Relaxed point defects in SnCd14Se16 (Cm)

Each is one defect in a periodic cell, named by the atoms that it adds and removes. Nearby atoms may have rearranged, and its site needn't be the most stable one. Unless it was free, the lattice is the bulk crystal's, which may come from another functional.

One interstitial Cu atom (Cd28CuSe32Sn2), relaxed in r2SCAN+rVV10 with the lattice free:
63
Lattice="0 8.5829 0 8.5888 -4.2914 0.0048 0.0291 0 -24.1283" pbc="T T T"
Cd 8.536 -0.001 -24.053
Se 2.377 -0.001 -22.766
Se 6.272 -0.001 -22.766
Se 2.181 4.29 -22.676
Se 6.432 4.29 -22.657
Cd 6.448 -2.062 -21.162
Cd 2.189 2.123 -21.167
Cd 6.448 2.06 -21.162
Cd 2.189 6.458 -21.167
Se 0.024 2.146 -19.66
Se 0.024 6.435 -19.66
Se 4.315 2.147 -19.611
Se 4.315 6.434 -19.611
Cd 4.353 -0.001 -18.068
Cd 0.054 4.29 -18.111
Cd 4.269 4.29 -18.067
Cd 8.586 4.29 -18.116
Se 2.154 -0.001 -16.611
Se 6.447 4.29 -16.575
Se 6.516 -0.001 -16.549
Se 2.141 4.29 -16.494
Cd 6.264 -2.165 -15.029
Cd 2.367 2.097 -15.019
Cd 6.264 2.163 -15.029
Cd 2.367 6.484 -15.019
Se 8.604 -2.197 -13.575
Se 8.604 2.195 -13.575
Se 4.325 -1.882 -13.361
Se 4.325 1.88 -13.361
Cd 4.271 4.29 -12.482
Sn 0.039 -0.001 -12.072
Cd 8.51 -0.001 -11.892
Se 2.253 -0.001 -10.846
Se 6.165 -0.001 -10.848
Se 2.228 4.29 -10.689
Se 6.48 4.29 -10.678
Cd 6.495 -1.971 -9.216
Cd 6.495 1.969 -9.216
Cd 2.145 2.112 -9.212
Cd 2.145 6.469 -9.212
Se 4.316 -2.147 -7.704
Se 0.017 2.14 -7.654
Se 4.316 2.145 -7.704
Se 0.017 6.441 -7.654
Cd 4.303 -0.001 -6.165
Cd 4.299 4.29 -6.172
Cd 0.042 4.29 -6.122
Cd 8.56 4.29 -6.109
Se 2.152 -0.001 -4.622
Se 6.453 -0.001 -4.622
Se 2.184 4.29 -4.585
Se 6.416 4.29 -4.578
Cd 6.336 -2.13 -3.066
Cd 2.282 2.13 -3.073
Cd 6.336 2.128 -3.066
Cd 2.282 6.451 -3.073
Se 0.014 2.204 -1.608
Se 0.014 6.377 -1.608
Se 4.305 -1.992 -1.43
Se 4.305 1.99 -1.43
Cd 4.255 4.29 -0.183
Cu 4.292 -0.001 -0.053
Sn 0.057 -0.001 -0.048
